Relaxed structures from a DFT study of a free-standing 1.02 nm thick (100) film of RuSi (Pm-3m); 7 atomic layers, both faces Si-terminated

They can include metastable forms, forms that only their symmetry keeps from distorting, and reference structures, such as a clean host or a free molecule. Many lattices were held, and may come from another functional.

A film (3 Ru and 4 Si atoms), relaxed in PBEsol:
7
Lattice="2.9158 0 0 0 2.9158 0 0 0 23.7" pbc="T T F"
Si 1.458 1.458 7.462
Ru 0 0 8.959
Si 1.458 1.458 10.373
Ru 0 0 11.85
Si 1.458 1.458 13.327
Ru 0 0 14.741
Si 1.458 1.458 16.238

A film (3 Ru and 4 Si atoms), relaxed in r2SCAN:
7
Lattice="2.9158 0 0 0 2.9158 0 0 0 23.7" pbc="T T F"
Si 1.458 1.458 7.443
Ru 0 0 8.951
Si 1.458 1.458 10.37
Ru 0 0 11.85
Si 1.458 1.458 13.33
Ru 0 0 14.749
Si 1.458 1.458 16.257

A film (3 Ru and 4 Si atoms, net moment 1 μB), relaxed in r2SCAN:
7
Lattice="2.9158 0 0 0 2.9158 0 0 0 23.7" pbc="T T F"
Si 1.458 1.458 7.454
Ru 0 0 8.934
Si 1.458 1.458 10.373
Ru 0 0 11.85
Si 1.458 1.458 13.327
Ru 0 0 14.766
Si 1.458 1.458 16.246
